Relaxed structures: AlN/Al0.25Ga0.75N on GaN(0001)

Each layer is strained to the substrate's lattice, and an alloy is one quasirandom cell.

A superlattice of the two layers (Al31Ga17N48), relaxed in r2SCAN:
96
Lattice="6.364 0 0 -3.182 5.5114 0 0 0 30.0342" pbc="T T T"
N 3.182 1.836 0.605
N 1.586 4.591 0.598
N 0 1.841 0.661
N -1.587 4.592 0.656
Al 1.597 0.921 1.188
Al 4.767 0.914 1.177
Al 0.006 3.678 1.194
Al 3.176 3.672 1.174
N 1.593 0.92 3.081
N 4.77 0.916 3.074
N 0.003 3.676 3.084
N 3.178 3.673 3.072
Al -0.001 1.836 3.633
Al 3.182 1.837 3.636
Al -1.593 4.592 3.633
Al 1.592 4.593 3.638
N -0.001 1.836 5.527
N 3.182 1.837 5.528
N -1.593 4.592 5.527
N 1.592 4.593 5.53
Al 1.591 0.918 6.084
Al 4.772 0.918 6.086
Al -0.001 3.674 6.084
Al 3.182 3.674 6.086
N 1.591 0.918 7.978
N 4.772 0.919 7.979
N -0.001 3.674 7.978
N 3.182 3.673 7.979
Al 0 1.837 8.535
Al 3.181 1.837 8.536
Al -1.591 4.593 8.535
Al 1.59 4.592 8.534
N 0 1.837 10.429
N 3.181 1.836 10.432
N -1.591 4.593 10.428
N 1.59 4.592 10.428
Al 1.589 0.917 10.989
Al 4.774 0.917 10.986
Al -0.001 3.674 10.985
Al 3.182 3.676 10.986
N 1.588 0.916 12.885
N 4.775 0.917 12.881
N -0.001 3.674 12.877
N 3.182 3.677 12.88
Al -0.002 1.839 13.443
Al 3.183 1.837 13.427
Al -1.59 4.59 13.442
Al 1.589 4.591 13.437
N 3.184 1.838 15.315
N -0.003 1.876 15.343
N -1.559 4.571 15.344
N 1.557 4.573 15.335
Ga 1.593 0.919 15.947
Al 0.003 3.676 15.944
Ga 4.77 0.916 15.954
Ga 3.179 3.673 15.956
N 0.037 3.696 17.849
N 1.629 0.94 17.908
N 4.738 0.899 17.926
N 3.148 3.654 17.931
Ga 0 1.845 18.485
Al 3.185 1.837 18.5
Ga -1.583 4.59 18.491
Al 1.587 4.592 18.486
N 0.001 1.84 20.443
N 3.183 1.834 20.406
N 1.586 4.593 20.395
N -1.585 4.594 20.454
Ga 3.176 3.674 21.039
Ga 1.593 0.923 21.063
Ga 4.773 0.916 21.052
Ga 0.007 3.675 21.065
N 1.555 0.939 23.037
N 4.81 0.937 23.027
N 0.002 3.634 23.031
N 3.18 3.677 23.004
Al -0.001 1.84 23.632
Ga 3.184 1.837 23.622
Ga -1.589 4.591 23.631
Ga 1.589 4.594 23.631
N -0.003 1.878 25.547
N 3.184 1.839 25.577
N -1.559 4.572 25.604
N 1.558 4.575 25.597
Ga 1.586 0.923 26.183
Ga 4.777 0.92 26.192
Al 0.002 3.67 26.18
Ga 3.179 3.675 26.199
N 1.625 0.942 28.145
N 0.038 3.692 28.086
N 4.74 0.9 28.165
N 3.148 3.654 28.17
Ga 0 1.845 28.735
Al 3.185 1.838 28.736
Ga -1.583 4.59 28.728
Al 1.587 4.591 28.724
